Relaxed structures from a DFT study of an adlayer of NH2 on Ru(10-15)

They can include metastable forms and reference structures, such as a clean host or a free molecule. Learned potentials proposed many of the starting structures, and made any amorphous part.

A slab (H28N14Ru80), relaxed in rev-vdW-DF2 with the first 40 atoms held:
122
Lattice="12.5651 0 0 -1.1695 10.7792 0 0 0 22.5" pbc="T T F"
Ru 6.883 0.747 6
Ru 6.591 3.442 6
Ru 6.299 6.136 6
Ru 6.006 8.831 6
Ru 0.308 0.034 6.134
Ru 0.016 2.728 6.134
Ru -0.276 5.423 6.134
Ru -0.569 8.118 6.134
Ru 4.544 1.856 6.804
Ru 4.252 4.551 6.804
Ru 3.96 7.246 6.804
Ru 3.667 9.941 6.804
Ru 10.535 1.143 6.937
Ru 10.242 3.838 6.937
Ru 9.95 6.533 6.937
Ru 9.657 9.227 6.937
Ru 2.498 0.271 7.607
Ru 2.205 2.966 7.607
Ru 1.913 5.661 7.607
Ru 1.621 8.355 7.607
Ru 8.196 2.252 7.741
Ru 7.903 4.947 7.741
Ru 7.611 7.642 7.741
Ru 7.318 10.337 7.741
Ru 0.159 1.381 8.411
Ru -0.134 4.075 8.411
Ru -0.426 6.77 8.411
Ru -0.718 9.465 8.411
Ru 6.149 0.667 8.544
Ru 5.857 3.362 8.544
Ru 5.564 6.057 8.544
Ru 5.272 8.752 8.544
Ru 10.385 2.49 9.214
Ru 10.092 5.185 9.214
Ru 9.8 7.88 9.214
Ru 9.508 10.574 9.214
Ru 3.81 1.777 9.348
Ru 3.518 4.471 9.348
Ru 3.225 7.166 9.348
Ru 2.933 9.861 9.348
Ru 8.325 0.907 10.017
Ru 8.038 3.605 9.998
Ru 7.746 6.294 10.003
Ru 7.453 8.99 9.991
Ru 1.756 0.191 10.121
Ru 1.468 2.87 10.118
Ru 1.175 5.589 10.111
Ru 0.878 8.266 10.124
Ru 5.991 2.006 10.805
Ru 5.701 4.718 10.82
Ru 5.417 7.399 10.818
Ru 5.122 10.113 10.8
Ru 11.973 1.31 10.929
Ru 11.685 3.977 10.94
Ru 11.391 6.686 10.949
Ru 11.103 9.387 10.913
Ru 3.903 0.431 11.57
Ru 3.609 3.131 11.626
Ru 3.367 5.842 11.571
Ru 3.076 8.497 11.582
Ru 8.772 10.495 11.642
Ru 9.65 2.437 11.662
Ru 9.314 5.104 11.689
Ru 9.025 7.8 11.688
Ru 1.29 4.315 12.298
Ru 0.703 9.55 12.339
Ru 1.529 1.536 12.368
Ru 7.288 3.447 12.47
Ru 7.001 6.212 12.522
Ru 1.048 6.93 12.55
Ru 6.705 8.983 12.465
Ru 7.757 0.847 12.699
Ru 11.361 5.239 13.196
Ru 11.103 8.089 13.185
Ru 10.898 10.622 13.183
Ru 5.127 1.992 13.304
Ru 11.922 2.697 13.303
Ru 4.298 9.956 13.297
Ru 4.968 4.554 13.358
Ru 4.684 7.424 13.356
N 1.572 5.468 14.011
N 1.313 8.443 14.021
N 8.075 2.423 14.117
N 7.269 10.161 14.099
H 2.549 5.581 14.271
H 2.308 8.525 14.264
H 8.269 10.133 14.326
H 10.005 1.124 14.352
N 11.025 1.152 14.419
N 1.16 2.097 14.354
H 9.04 2.671 14.359
H 9.292 6.481 14.424
N 10.36 6.611 14.379
H 3.429 0.379 14.477
N 4.45 0.479 14.542
N 7.664 6.27 14.495
H 1.755 2.85 14.72
H 0.973 5.447 14.843
N 4.597 5.974 14.829
N 11.193 9.394 14.837
N 11.51 4.022 14.867
H 0.756 8.266 14.864
N 4.809 8.778 14.946
H 7.542 2.24 14.973
N 5.319 3.251 14.951
H 7.472 5.401 15.005
H 7.275 7.057 15.025
H 6.721 10.231 14.963
H 1.041 1.37 15.069
H 10.723 6.652 15.342
H -0.483 9.54 15.331
H 11.299 1.136 15.409
H 6.205 3.416 15.443
H 10.644 3.925 15.409
H 3.771 5.922 15.439
H 5.413 6.046 15.449
H 5.735 8.801 15.387
H 4.746 0.515 15.525
H -0.273 4.061 15.534
H 10.44 9.337 15.531
H 4.568 3.222 15.648
H 4.112 8.646 15.688

A slab (H28N14Ru80), relaxed in rev-vdW-DF2 with the first 40 atoms held:
122
Lattice="12.5651 0 0 -1.1695 10.7792 0 0 0 22.5" pbc="T T F"
Ru 6.883 0.747 6
Ru 6.591 3.442 6
Ru 6.299 6.136 6
Ru 6.006 8.831 6
Ru 0.308 0.034 6.134
Ru 0.016 2.728 6.134
Ru -0.276 5.423 6.134
Ru -0.569 8.118 6.134
Ru 4.544 1.856 6.804
Ru 4.252 4.551 6.804
Ru 3.96 7.246 6.804
Ru 3.667 9.941 6.804
Ru 10.535 1.143 6.937
Ru 10.242 3.838 6.937
Ru 9.95 6.533 6.937
Ru 9.657 9.227 6.937
Ru 2.498 0.271 7.607
Ru 2.205 2.966 7.607
Ru 1.913 5.661 7.607
Ru 1.621 8.355 7.607
Ru 8.196 2.252 7.741
Ru 7.903 4.947 7.741
Ru 7.611 7.642 7.741
Ru 7.318 10.337 7.741
Ru 0.159 1.381 8.411
Ru -0.134 4.075 8.411
Ru -0.426 6.77 8.411
Ru -0.718 9.465 8.411
Ru 6.149 0.667 8.544
Ru 5.857 3.362 8.544
Ru 5.564 6.057 8.544
Ru 5.272 8.752 8.544
Ru 10.385 2.49 9.214
Ru 10.092 5.185 9.214
Ru 9.8 7.88 9.214
Ru 9.508 10.574 9.214
Ru 3.81 1.777 9.348
Ru 3.518 4.471 9.348
Ru 3.225 7.166 9.348
Ru 2.933 9.861 9.348
Ru 8.346 0.929 10.009
Ru 8.058 3.596 10.004
Ru 7.746 6.301 9.996
Ru 7.455 8.989 9.992
Ru 1.748 0.191 10.116
Ru 1.473 2.875 10.122
Ru 1.169 5.586 10.111
Ru 0.878 8.272 10.12
Ru 5.98 2.017 10.791
Ru 5.688 4.723 10.811
Ru 5.418 7.398 10.818
Ru 5.108 10.094 10.789
Ru 11.951 1.314 10.941
Ru 11.393 6.688 10.946
Ru 11.102 9.389 10.914
Ru 11.687 3.99 10.95
Ru 3.89 0.425 11.578
Ru 3.623 3.117 11.64
Ru 3.369 5.838 11.565
Ru 3.077 8.485 11.577
Ru 8.762 10.504 11.647
Ru 9.34 5.135 11.659
Ru 9.019 7.806 11.693
Ru 9.58 2.449 11.893
Ru 1.302 4.323 12.302
Ru 0.7 9.556 12.336
Ru 1.538 1.529 12.351
Ru 7.289 3.498 12.423
Ru 7.57 0.738 12.471
Ru 7.007 6.224 12.51
Ru 1.044 6.936 12.545
Ru 6.71 8.96 12.483
Ru 11.424 5.259 13.2
Ru 11.091 8.085 13.183
Ru 10.901 10.621 13.191
Ru 5.216 1.967 13.302
Ru 11.975 2.688 13.308
Ru 4.295 9.945 13.294
Ru 5.011 4.501 13.359
Ru 4.682 7.396 13.362
N 8.752 3.051 13.816
N 1.612 5.496 13.999
N 1.311 8.447 14.016
N 7.199 10.314 14.079
H 9.239 3.857 14.222
H 2.59 5.655 14.23
N 1.23 2.102 14.337
H 2.305 8.52 14.267
H 8.195 10.326 14.32
H 10.092 1.259 14.421
H 9.305 6.45 14.421
N 10.371 6.583 14.378
H 3.457 0.411 14.499
N 11.108 1.165 14.467
H 8.529 2.354 14.537
N 7.667 6.273 14.491
N 4.479 0.5 14.558
H 1.857 2.837 14.684
H 1.033 5.499 14.844
N 4.617 5.919 14.825
N 11.182 9.378 14.836
N 5.628 3.217 14.906
N 11.655 4.046 14.876
H 0.75 8.271 14.857
N 4.795 8.758 14.946
H 6.636 10.337 14.935
H 7.369 5.456 15.035
H 7.344 7.117 14.978
H 1.107 1.379 15.055
H 6.598 3.295 15.228
H 10.73 6.628 15.342
H -0.499 9.518 15.34
H 3.796 5.83 15.439
H 5.429 6.018 15.445
H 5.724 8.796 15.379
H 4.784 0.519 15.538
H 11.403 1.137 15.45
H 10.844 3.919 15.493
H -0.075 4.065 15.475
H 10.42 9.325 15.521
H 5.006 3.171 15.721
H 4.103 8.632 15.695

A slab (H32N16Ru80), relaxed in rev-vdW-DF2 with the first 40 atoms held:
128
Lattice="12.5651 0 0 -1.1695 10.7792 0 0 0 22.5" pbc="T T F"
Ru 6.883 0.747 6
Ru 6.591 3.442 6
Ru 6.299 6.136 6
Ru 6.006 8.831 6
Ru 0.308 0.034 6.134
Ru 0.016 2.728 6.134
Ru -0.276 5.423 6.134
Ru -0.569 8.118 6.134
Ru 4.544 1.856 6.804
Ru 4.252 4.551 6.804
Ru 3.96 7.246 6.804
Ru 3.667 9.941 6.804
Ru 10.535 1.143 6.937
Ru 10.242 3.838 6.937
Ru 9.95 6.533 6.937
Ru 9.657 9.227 6.937
Ru 2.498 0.271 7.607
Ru 2.205 2.966 7.607
Ru 1.913 5.661 7.607
Ru 1.621 8.355 7.607
Ru 8.196 2.252 7.741
Ru 7.903 4.947 7.741
Ru 7.611 7.642 7.741
Ru 7.318 10.337 7.741
Ru 0.159 1.381 8.411
Ru -0.134 4.075 8.411
Ru -0.426 6.77 8.411
Ru -0.718 9.465 8.411
Ru 6.149 0.667 8.544
Ru 5.857 3.362 8.544
Ru 5.564 6.057 8.544
Ru 5.272 8.752 8.544
Ru 10.385 2.49 9.214
Ru 10.092 5.185 9.214
Ru 9.8 7.88 9.214
Ru 9.508 10.574 9.214
Ru 3.81 1.777 9.348
Ru 3.518 4.471 9.348
Ru 3.225 7.166 9.348
Ru 2.933 9.861 9.348
Ru 8.328 0.896 10.043
Ru 8.028 3.608 10.032
Ru 7.74 6.286 10.043
Ru 7.442 8.996 10.031
Ru 1.755 0.196 10.116
Ru 1.459 2.872 10.109
Ru 1.166 5.586 10.11
Ru 0.875 8.264 10.118
Ru 6.026 2.016 10.816
Ru 5.682 4.712 10.821
Ru 5.435 7.404 10.82
Ru 5.1 10.102 10.82
Ru 11.974 1.301 10.939
Ru 11.702 3.991 10.926
Ru 11.384 6.693 10.93
Ru 11.122 9.382 10.931
Ru 3.918 0.478 11.542
Ru 3.631 3.066 11.538
Ru 3.324 5.868 11.544
Ru 3.047 8.456 11.549
Ru 9.681 2.42 11.654
Ru 9.383 5.103 11.675
Ru 9.096 7.807 11.653
Ru 8.799 10.49 11.673
Ru 1.389 4.224 12.288
Ru 0.808 9.633 12.31
Ru 1.563 1.529 12.387
Ru 0.982 6.913 12.378
Ru 7.703 0.862 12.637
Ru 7.368 3.526 12.623
Ru 7.112 6.249 12.638
Ru 6.783 8.918 12.624
Ru 11.842 2.721 13.205
Ru 11.539 5.272 13.195
Ru 11.244 8.102 13.203
Ru 10.967 10.657 13.206
Ru 5.237 1.939 13.332
Ru 4.734 4.606 13.368
Ru 4.65 7.337 13.352
Ru 4.172 9.996 13.374
N 2.681 4.351 13.937
N 2.106 9.846 13.97
N 8.129 2.288 14.08
N 7.633 4.913 14.126
N 7.542 7.673 14.079
N 7.091 10.308 14.115
H 9.098 2.537 14.316
H 8.513 7.92 14.313
N 1.424 6.807 14.438
H 8.073 10.298 14.416
H 10.114 1.09 14.491
N 11.129 1.208 14.469
N 1.873 1.561 14.506
H 2.631 3.48 14.48
H 8.607 4.907 14.452
H 2.295 5.163 14.47
H 9.526 6.466 14.483
N 10.54 6.589 14.465
H 2.343 7.265 14.537
H 1.871 10.726 14.454
H 1.968 9.051 14.609
N 12.009 4.056 14.82
N 11.417 9.4 14.833
N 5.379 0.616 14.882
H 1.4 0.733 14.898
H 7.577 2.229 14.948
H 1.291 2.319 14.892
N 5.042 3.254 14.886
H 7.014 4.854 14.943
N 4.719 5.987 14.888
N 4.531 8.67 14.91
H 6.493 10.254 14.947
H 0.754 7.308 15.035
H 6.997 7.603 14.95
H 0.358 4.312 15.215
H -0.215 9.471 15.258
H 11.478 1.245 15.434
H 10.889 6.609 15.431
H 4.545 0.62 15.485
H 6.2 0.696 15.498
H 4.215 3.059 15.467
H 5.846 3.35 15.523
H 3.874 5.931 15.473
H 5.523 6.072 15.527
H 5.374 8.774 15.493
H 11.33 3.99 15.587
H 3.744 8.552 15.561
H 10.729 9.318 15.591

A slab (H32N16Ru80), relaxed in rev-vdW-DF2 with the first 40 atoms held:
128
Lattice="12.5651 0 0 -1.1695 10.7792 0 0 0 22.5" pbc="T T F"
Ru 6.883 0.747 6
Ru 6.591 3.442 6
Ru 6.299 6.136 6
Ru 6.006 8.831 6
Ru 0.308 0.034 6.134
Ru 0.016 2.728 6.134
Ru -0.276 5.423 6.134
Ru -0.569 8.118 6.134
Ru 4.544 1.856 6.804
Ru 4.252 4.551 6.804
Ru 3.96 7.246 6.804
Ru 3.667 9.941 6.804
Ru 10.535 1.143 6.937
Ru 10.242 3.838 6.937
Ru 9.95 6.533 6.937
Ru 9.657 9.227 6.937
Ru 2.498 0.271 7.607
Ru 2.205 2.966 7.607
Ru 1.913 5.661 7.607
Ru 1.621 8.355 7.607
Ru 8.196 2.252 7.741
Ru 7.903 4.947 7.741
Ru 7.611 7.642 7.741
Ru 7.318 10.337 7.741
Ru 0.159 1.381 8.411
Ru -0.134 4.075 8.411
Ru -0.426 6.77 8.411
Ru -0.718 9.465 8.411
Ru 6.149 0.667 8.544
Ru 5.857 3.362 8.544
Ru 5.564 6.057 8.544
Ru 5.272 8.752 8.544
Ru 10.385 2.49 9.214
Ru 10.092 5.185 9.214
Ru 9.8 7.88 9.214
Ru 9.508 10.574 9.214
Ru 3.81 1.777 9.348
Ru 3.518 4.471 9.348
Ru 3.225 7.166 9.348
Ru 2.933 9.861 9.348
Ru 8.024 3.596 10.049
Ru 7.745 6.286 10.04
Ru 7.447 8.995 10.031
Ru 1.742 0.192 10.107
Ru 8.322 0.901 10.062
Ru 1.451 2.883 10.109
Ru 1.17 5.586 10.119
Ru 0.877 8.268 10.119
Ru 5.983 2.009 10.834
Ru 5.694 4.711 10.824
Ru 5.443 7.404 10.813
Ru 5.107 10.103 10.824
Ru 11.966 1.304 10.936
Ru 11.712 3.983 10.947
Ru 11.383 6.686 10.938
Ru 11.123 9.397 10.944
Ru 3.908 0.434 11.513
Ru 3.619 3.108 11.513
Ru 3.346 5.865 11.536
Ru 3.061 8.465 11.533
Ru 9.691 2.417 11.66
Ru 9.382 5.097 11.669
Ru 9.094 7.81 11.654
Ru 8.808 10.493 11.668
Ru 1.639 1.542 12.325
Ru 1.401 4.259 12.329
Ru 0.814 9.619 12.323
Ru 0.955 6.92 12.378
Ru 7.332 3.522 12.648
Ru 7.13 6.239 12.632
Ru 6.794 8.915 12.618
Ru 7.661 0.839 12.666
Ru 11.894 2.705 13.217
Ru 11.55 5.261 13.21
Ru 11.236 8.114 13.209
Ru 11.018 10.684 13.215
Ru 4.681 7.305 13.329
Ru 5.037 1.898 13.4
Ru 4.78 4.62 13.382
Ru 4.189 9.994 13.38
N 2.927 1.684 14.014
N 2.702 4.611 14.002
N 2.153 9.573 13.991
N 8.039 2.264 14.111
N 7.734 4.911 14.106
N 7.552 7.669 14.072
N 7.129 10.297 14.113
H 2.507 5.58 14.3
H 8.524 7.92 14.299
H 2.165 8.586 14.296
H 10.108 1.098 14.391
N 11.123 1.208 14.444
H 9.004 2.499 14.374
H 8.724 4.877 14.375
H 8.116 10.293 14.399
H 9.523 6.471 14.507
N 10.537 6.59 14.471
N 1.229 6.957 14.51
H 2.776 0.871 14.615
H 2.617 2.48 14.574
N 12.01 4.009 14.844
N 11.413 9.438 14.841
H 1.899 10.11 14.838
N 5.407 0.57 14.929
N 5.093 3.287 14.918
H 2.571 4.042 14.857
N 4.898 6.006 14.893
H 0.809 6.105 14.905
H 7.012 7.611 14.947
H 0.624 7.694 14.899
N 4.544 8.633 14.875
H 7.476 2.197 14.969
H 7.161 4.859 14.959
H 6.547 10.222 14.957
H 0.371 4.093 15.28
H -0.231 9.557 15.278
H 11.412 1.238 15.429
H 10.896 6.628 15.434
H 6.266 0.67 15.486
H 5.949 3.38 15.481
H 4.091 5.994 15.532
H 5.744 6.093 15.473
H 3.735 8.465 15.488
H 5.37 8.725 15.483
H 4.632 0.482 15.603
H 4.314 3.205 15.588
H 11.314 3.909 15.592
H 10.712 9.388 15.59

A slab (H32N16Ru80), relaxed in rev-vdW-DF2 with the first 40 atoms held:
128
Lattice="12.5651 0 0 -1.1695 10.7792 0 0 0 22.5" pbc="T T F"
Ru 6.883 0.747 6
Ru 6.591 3.442 6
Ru 6.299 6.136 6
Ru 6.006 8.831 6
Ru 0.308 0.034 6.134
Ru 0.016 2.728 6.134
Ru -0.276 5.423 6.134
Ru -0.569 8.118 6.134
Ru 4.544 1.856 6.804
Ru 4.252 4.551 6.804
Ru 3.96 7.246 6.804
Ru 3.667 9.941 6.804
Ru 10.535 1.143 6.937
Ru 10.242 3.838 6.937
Ru 9.95 6.533 6.937
Ru 9.657 9.227 6.937
Ru 2.498 0.271 7.607
Ru 2.205 2.966 7.607
Ru 1.913 5.661 7.607
Ru 1.621 8.355 7.607
Ru 8.196 2.252 7.741
Ru 7.903 4.947 7.741
Ru 7.611 7.642 7.741
Ru 7.318 10.337 7.741
Ru 0.159 1.381 8.411
Ru -0.134 4.075 8.411
Ru -0.426 6.77 8.411
Ru -0.718 9.465 8.411
Ru 6.149 0.667 8.544
Ru 5.857 3.362 8.544
Ru 5.564 6.057 8.544
Ru 5.272 8.752 8.544
Ru 10.385 2.49 9.214
Ru 10.092 5.185 9.214
Ru 9.8 7.88 9.214
Ru 9.508 10.574 9.214
Ru 3.81 1.777 9.348
Ru 3.518 4.471 9.348
Ru 3.225 7.166 9.348
Ru 2.933 9.861 9.348
Ru 8.331 0.904 10.024
Ru 8.033 3.591 10
Ru 7.737 6.3 10.01
Ru 7.453 8.991 10.042
Ru 1.745 0.179 10.109
Ru 1.461 2.893 10.121
Ru 1.178 5.574 10.141
Ru 0.877 8.267 10.13
Ru 5.986 2.014 10.833
Ru 5.717 4.704 10.794
Ru 5.44 7.406 10.794
Ru 5.111 10.091 10.824
Ru 11.668 3.971 10.937
Ru 11.406 6.713 10.926
Ru 11.977 1.296 10.985
Ru 11.105 9.427 10.983
Ru 3.91 0.415 11.529
Ru 3.067 8.454 11.548
Ru 3.628 3.161 11.552
Ru 9.336 5.11 11.636
Ru 3.354 5.815 11.561
Ru 9.619 2.397 11.683
Ru 9.08 7.789 11.653
Ru 8.784 10.522 11.668
Ru 1.704 1.544 12.295
Ru 0.803 9.594 12.336
Ru 1.228 4.197 12.389
Ru 1.002 6.885 12.38
Ru 7.565 0.788 12.502
Ru 7.293 3.561 12.494
Ru 7.107 6.225 12.616
Ru 6.811 8.962 12.696
Ru 11.864 2.654 13.221
Ru 11.359 5.458 13.168
Ru 11.229 7.959 13.193
Ru 4.874 4.549 13.281
Ru 4.634 7.386 13.274
Ru 12.236 0.047 13.377
Ru 5.155 1.96 13.386
Ru 4.223 9.951 13.393
N 3.046 1.827 13.943
N 2.169 9.615 13.978
N 7.717 4.839 14.103
N 7.441 7.59 14.137
H 9.118 9.236 14.137
H 9.622 3.571 14.152
N 7.094 10.502 14.152
H 2.878 2.779 14.287
N 10.576 3.922 14.294
N 10.121 9.239 14.335
N 0.774 3.562 14.448
H 8.669 5.073 14.402
N 1.498 6.773 14.428
H 8.421 7.58 14.444
H 2.187 8.671 14.38
H 10.069 1.321 14.478
H 8.052 10.604 14.497
N 11.091 1.28 14.558
N 4.092 5.901 14.562
H 3.055 6.133 14.624
H 2.715 1.164 14.67
H 1.771 10.247 14.69
H 1.157 5.871 14.777
N 5.398 0.592 14.892
N 5.288 3.352 14.928
H 7.091 4.895 14.914
N 11.213 6.672 14.855
H 0.968 7.487 14.944
N 4.657 8.604 14.939
H 1.325 2.886 14.987
H 6.838 7.452 14.959
H 6.487 10.382 14.968
N 0.912 0.03 15.136
H 0.364 4.222 15.12
H 10.788 3.94 15.302
H 10.293 9.214 15.349
H 6.197 3.324 15.403
H 10.338 6.619 15.39
H -0.181 9.828 15.442
H 4.601 0.532 15.539
H 6.246 0.739 15.451
H 11.36 1.369 15.549
H 4.51 5.945 15.499
H -0.575 6.674 15.526
H 5.503 8.767 15.501
H 4.546 3.26 15.633
H 3.875 8.46 15.591
H 0.405 0.489 15.91

A slab (H32N16Ru80), relaxed in rev-vdW-DF2 with the first 40 atoms held:
128
Lattice="12.5651 0 0 -1.1695 10.7792 0 0 0 22.5" pbc="T T F"
Ru 6.883 0.747 6
Ru 6.591 3.442 6
Ru 6.299 6.136 6
Ru 6.006 8.831 6
Ru 0.308 0.034 6.134
Ru 0.016 2.728 6.134
Ru -0.276 5.423 6.134
Ru -0.569 8.118 6.134
Ru 4.544 1.856 6.804
Ru 4.252 4.551 6.804
Ru 3.96 7.246 6.804
Ru 3.667 9.941 6.804
Ru 10.535 1.143 6.937
Ru 10.242 3.838 6.937
Ru 9.95 6.533 6.937
Ru 9.657 9.227 6.937
Ru 2.498 0.271 7.607
Ru 2.205 2.966 7.607
Ru 1.913 5.661 7.607
Ru 1.621 8.355 7.607
Ru 8.196 2.252 7.741
Ru 7.903 4.947 7.741
Ru 7.611 7.642 7.741
Ru 7.318 10.337 7.741
Ru 0.159 1.381 8.411
Ru -0.134 4.075 8.411
Ru -0.426 6.77 8.411
Ru -0.718 9.465 8.411
Ru 6.149 0.667 8.544
Ru 5.857 3.362 8.544
Ru 5.564 6.057 8.544
Ru 5.272 8.752 8.544
Ru 10.385 2.49 9.214
Ru 10.092 5.185 9.214
Ru 9.8 7.88 9.214
Ru 9.508 10.574 9.214
Ru 3.81 1.777 9.348
Ru 3.518 4.471 9.348
Ru 3.225 7.166 9.348
Ru 2.933 9.861 9.348
Ru 8.332 0.898 10.024
Ru 7.742 6.279 10.033
Ru 7.456 8.998 10.012
Ru 1.728 0.192 10.107
Ru 1.452 2.881 10.109
Ru 8.033 3.601 10.054
Ru 1.172 5.581 10.117
Ru 0.878 8.276 10.109
Ru 5.981 2.008 10.821
Ru 5.697 4.704 10.826
Ru 5.432 7.4 10.812
Ru 5.105 10.098 10.838
Ru 11.374 6.688 10.936
Ru 11.967 1.281 10.988
Ru 11.706 4.011 10.974
Ru 11.098 9.399 10.97
Ru 3.885 0.412 11.525
Ru 3.639 3.113 11.502
Ru 3.357 5.856 11.523
Ru 3.053 8.466 11.537
Ru 9.068 7.803 11.634
Ru 9.667 2.404 11.651
Ru 9.389 5.095 11.683
Ru 8.756 10.489 11.69
Ru 1.656 1.569 12.314
Ru 1.422 4.241 12.317
Ru 0.995 6.922 12.317
Ru 0.793 9.598 12.308
Ru 7.56 0.858 12.503
Ru 6.713 8.874 12.499
Ru 7.332 3.481 12.685
Ru 7.113 6.228 12.672
Ru 11.862 2.759 13.189
Ru 11.057 8.025 13.245
Ru 4.669 7.324 13.336
Ru 11.07 10.7 13.345
Ru 5.065 1.909 13.379
Ru 4.821 4.596 13.383
Ru 11.74 5.369 13.385
Ru 4.241 9.965 13.375
N 2.97 1.692 13.976
N 2.737 4.586 13.989
N 2.129 9.527 13.981
H 10.032 0.963 14.137
N 8.023 2.1 14.128
N 7.782 4.88 14.131
N 7.426 7.756 14.123
H 2.606 5.584 14.189
H 8.999 9.449 14.248
N 10.984 1.3 14.323
H 2.138 8.545 14.286
H 8.976 2.344 14.417
H 8.781 4.802 14.361
N 0.654 6.588 14.376
H 8.405 7.825 14.41
N 10.006 9.331 14.427
H 2.678 2.506 14.518
H 2.707 0.891 14.567
H 9.489 6.366 14.632
N 10.5 6.513 14.598
H 1.653 10.062 14.733
N 5.41 0.556 14.89
N 5.137 3.272 14.921
N 12.038 3.927 14.885
H 2.588 4.088 14.886
N 4.897 5.993 14.884
H 0.274 7.39 14.902
N 4.627 8.667 14.894
H 7.434 2.073 14.969
H 7.244 4.832 15.007
H 1.212 6.036 15.039
H 6.859 7.635 14.971
N 0.845 0.066 15.134
H 11.159 1.324 15.338
H 6.282 0.595 15.429
H 0.384 4.017 15.351
H 5.751 6.089 15.449
H 5.485 8.849 15.428
H 10.183 9.356 15.443
H 4.626 0.455 15.548
H 5.996 3.352 15.479
H 4.111 5.939 15.546
H 0.634 0.968 15.588
H 4.358 3.177 15.589
H 11.317 3.83 15.61
H 10.846 6.62 15.56
H 3.847 8.578 15.556
H -0.631 10.133 15.816

A slab (H36N18Ru80), relaxed in rev-vdW-DF2 with the first 40 atoms held:
134
Lattice="12.5651 0 0 -1.1695 10.7792 0 0 0 22.5" pbc="T T F"
Ru 6.883 0.747 6
Ru 6.591 3.442 6
Ru 6.299 6.136 6
Ru 6.006 8.831 6
Ru 0.308 0.034 6.134
Ru 0.016 2.728 6.134
Ru -0.276 5.423 6.134
Ru -0.569 8.118 6.134
Ru 4.544 1.856 6.804
Ru 4.252 4.551 6.804
Ru 3.96 7.246 6.804
Ru 3.667 9.941 6.804
Ru 10.535 1.143 6.937
Ru 10.242 3.838 6.937
Ru 9.95 6.533 6.937
Ru 9.657 9.227 6.937
Ru 2.498 0.271 7.607
Ru 2.205 2.966 7.607
Ru 1.913 5.661 7.607
Ru 1.621 8.355 7.607
Ru 8.196 2.252 7.741
Ru 7.903 4.947 7.741
Ru 7.611 7.642 7.741
Ru 7.318 10.337 7.741
Ru 0.159 1.381 8.411
Ru -0.134 4.075 8.411
Ru -0.426 6.77 8.411
Ru -0.718 9.465 8.411
Ru 6.149 0.667 8.544
Ru 5.857 3.362 8.544
Ru 5.564 6.057 8.544
Ru 5.272 8.752 8.544
Ru 10.385 2.49 9.214
Ru 10.092 5.185 9.214
Ru 9.8 7.88 9.214
Ru 9.508 10.574 9.214
Ru 3.81 1.777 9.348
Ru 3.518 4.471 9.348
Ru 3.225 7.166 9.348
Ru 2.933 9.861 9.348
Ru 7.733 6.285 10.025
Ru 7.448 8.996 10.038
Ru 1.738 0.188 10.098
Ru 8.322 0.9 10.067
Ru 1.444 2.888 10.096
Ru 8.025 3.592 10.058
Ru 1.171 5.588 10.114
Ru 0.878 8.274 10.118
Ru 5.993 2.011 10.833
Ru 5.693 4.699 10.829
Ru 5.448 7.412 10.811
Ru 5.108 10.1 10.832
Ru 11.414 6.689 10.941
Ru 11.975 1.306 11.009
Ru 11.687 3.963 10.975
Ru 11.098 9.418 10.979
Ru 3.904 0.414 11.503
Ru 3.61 3.127 11.504
Ru 3.355 5.86 11.524
Ru 3.068 8.47 11.525
Ru 9.082 7.792 11.635
Ru 9.68 2.403 11.668
Ru 9.366 5.115 11.651
Ru 8.8 10.503 11.672
Ru 1.682 1.55 12.279
Ru 1.38 4.27 12.297
Ru 0.798 9.615 12.309
Ru 1.009 6.929 12.353
Ru 7.08 6.219 12.621
Ru 6.811 8.903 12.648
Ru 7.637 0.826 12.683
Ru 7.353 3.519 12.674
Ru 11.478 5.438 13.193
Ru 11.203 7.931 13.189
Ru 11.971 2.658 13.346
Ru 4.665 7.309 13.325
Ru 5.009 1.894 13.395
Ru 4.766 4.601 13.378
Ru 4.172 9.991 13.377
Ru 11.08 10.763 13.361
N 2.689 4.579 13.935
N 2.154 9.603 13.94
N 2.935 1.691 13.952
H 9.69 3.717 14.037
H 9.072 9.236 14.036
N 7.675 4.943 14.125
N 7.506 7.59 14.092
H 10.03 1.1 14.201
N 7.882 2.217 14.186
H 2.552 5.553 14.23
N 6.992 10.29 14.18
N 10.649 3.946 14.305
H 2.19 8.63 14.274
N 10.06 9.215 14.29
N 11.017 1.21 14.443
H 8.634 5.131 14.438
N 1.422 6.982 14.448
H 8.497 7.583 14.363
H 2.595 2.508 14.463
H 2.639 0.914 14.559
H 8.808 2.316 14.615
H 7.913 10.414 14.616
H 2.281 4 14.702
H 1.811 10.165 14.733
H 1.035 6.115 14.848
H 0.812 7.717 14.836
N 5.314 0.561 14.933
N 5.024 3.277 14.925
N 4.822 5.996 14.886
N 11.183 6.667 14.863
H 6.935 7.53 14.946
N 4.504 8.624 14.88
H 6.312 10.21 14.943
H 7.206 2.146 14.956
H 7.071 4.88 14.953
N 0.548 2.936 15.123
N -0.367 10.662 15.187
H 10.746 4.007 15.327
H 10.191 9.187 15.31
H -0.128 9.67 15.333
H 10.287 6.568 15.355
H 6.142 0.659 15.538
H 11.157 1.272 15.463
H 0.757 2.001 15.501
H 4.21 3.209 15.549
H 5.853 3.38 15.525
H 3.99 5.984 15.492
H 5.644 6.075 15.502
H 3.682 8.439 15.471
H 5.316 8.7 15.509
H 4.503 0.472 15.559
H -0.647 6.73 15.577
H -0.012 3.415 15.844
H 0.162 0.089 15.971
